Relaxed structures from a DFT study of gaseous GeCl2(py); name: dichloro(pyridine)germanium

They can include metastable forms and fragments. An ion may have rearranged or come apart. Learned potentials proposed many of the starting structures.

The neutral form of GeCl2(py) (5 C, 2 Cl, 1 Ge, 5 H and 1 N atoms, singlet), relaxed in ωB97X-D3(BJ):
14
pbc="F F F"
Ge -2.85 0.43 0.463
Cl -2.947 1.408 -1.542
Cl -3.201 -1.67 -0.21
C -0.212 -0.369 -0.878
C 1.16 -0.54 -1.016
C 1.996 -0.147 0.03
C 1.432 0.403 1.182
C 0.05 0.539 1.241
N -0.738 0.159 0.232
H -0.925 -0.653 -1.655
H 1.563 -0.973 -1.934
H 3.079 -0.27 -0.051
H 2.05 0.722 2.024
H -0.457 0.962 2.114

The cation of GeCl2(py) (5 C, 2 Cl, 1 Ge, 5 H and 1 N atoms, charge +1, doublet), relaxed in ωB97X-D3(BJ):
14
pbc="F F F"
Ge -2.636 0.641 -0.127
Cl -3.284 -0.418 -1.834
Cl -3.394 -0.154 1.676
C -0.008 0.08 -1.183
C 1.359 -0.137 -1.16
C 2.015 -0.189 0.073
C 1.28 -0.019 1.249
C -0.085 0.194 1.162
N -0.706 0.234 -0.037
H -0.576 0.124 -2.115
H 1.899 -0.266 -2.1
H 3.093 -0.363 0.117
H 1.756 -0.055 2.231
H -0.713 0.327 2.046

The anion of GeCl2(py) (5 C, 2 Cl, 1 Ge, 5 H and 1 N atoms, charge -1, doublet), relaxed in ωB97X-D3(BJ):
14
pbc="F F F"
Ge -2.699 0.427 0.472
Cl -3.055 1.409 -1.57
Cl -3.297 -1.682 -0.201
C -0.195 -0.382 -0.909
C 1.159 -0.542 -1.018
C 2.037 -0.149 0.039
C 1.417 0.411 1.195
C 0.056 0.551 1.258
N -0.788 0.166 0.224
H -0.886 -0.673 -1.701
H 1.557 -0.981 -1.939
H 3.12 -0.269 -0.034
H 2.016 0.739 2.051
H -0.442 0.976 2.134

The neutral form of GeCl(py) (5 C, 1 Cl, 1 Ge, 5 H and 1 N atoms, doublet), relaxed in ωB97X-D3(BJ):
13
pbc="F F F"
Ge -2.473 0.718 -1.707
Cl -1.895 2.876 -1.85
C 0.159 1.052 -0.147
C 1.231 0.613 0.623
C 1.307 -0.731 0.984
C 0.295 -1.597 0.555
C -0.741 -1.086 -0.208
N -0.807 0.213 -0.553
H 0.044 2.092 -0.46
H 1.996 1.328 0.933
H 2.138 -1.102 1.589
H 0.307 -2.659 0.81
H -1.56 -1.717 -0.569

The cation of GeCl(py) (5 C, 1 Cl, 1 Ge, 5 H and 1 N atoms, charge +1, singlet), relaxed in ωB97X-D3(BJ):
13
pbc="F F F"
Ge -2.381 -0.598 1.777
Cl -1.285 -1.503 3.356
C 0.507 -0.474 0.848
C 1.512 -0.15 -0.049
C 1.173 0.478 -1.25
C -0.168 0.766 -1.52
C -1.122 0.415 -0.579
N -0.784 -0.193 0.578
H 0.71 -0.964 1.801
H 2.549 -0.389 0.194
H 1.949 0.741 -1.974
H -0.473 1.256 -2.447
H -2.186 0.616 -0.735

The anion of GeCl(py) (5 C, 1 Cl, 1 Ge, 5 H and 1 N atoms, charge -1, singlet), relaxed in ωB97X-D3(BJ):
13
pbc="F F F"
Ge -2.401 -0.558 1.726
Cl -1.227 -1.528 3.468
C 0.489 -0.459 0.858
C 1.492 -0.146 -0.025
C 1.218 0.477 -1.274
C -0.157 0.747 -1.535
C -1.124 0.417 -0.624
N -0.85 -0.191 0.598
H 0.686 -0.936 1.819
H 2.52 -0.392 0.262
H 2.006 0.73 -1.986
H -0.469 1.222 -2.472
H -2.183 0.618 -0.814
